Relaxed point defects in TcAlGe (Fdd2)

Each is one defect in a periodic cell, named by the atoms that it adds and removes. Nearby atoms may have rearranged, and its site needn't be the most stable one. Unless it was free, the lattice is the bulk crystal's, which may come from another functional.

One interstitial H atom (Al6Ge6HTc6), relaxed in r2SCAN with the lattice free:
19
Lattice="-0.0124 -4.4905 4.1431 -7.0446 -0.0614 4.0988 14.0784 0.1886 -16.4131" pbc="T T T"
Ge 11.781 -4.272 -10.938
Ge 8.193 -2.085 -8.876
Tc 7.079 -4.312 -8.17
Al 5.866 -2.101 -7.506
Tc 3.482 -2.142 -6.118
Al 7.055 -4.349 -5.45
H 3.449 -3.23 -4.747
Tc 4.736 -4.35 -4.043
Al 3.525 -2.094 -3.267
Ge 2.342 -4.401 -2.695
Tc 1.154 -2.185 -2.021
Ge -1.151 -2.178 -0.662
Tc 2.368 -4.423 0.053
Ge -0.007 -4.433 1.388
Tc -1.188 -2.21 2.09
Al -4.732 -0.065 2.647
Al -2.341 -4.457 2.746
Ge -3.513 -2.237 3.488
Al -5.881 -2.259 4.8
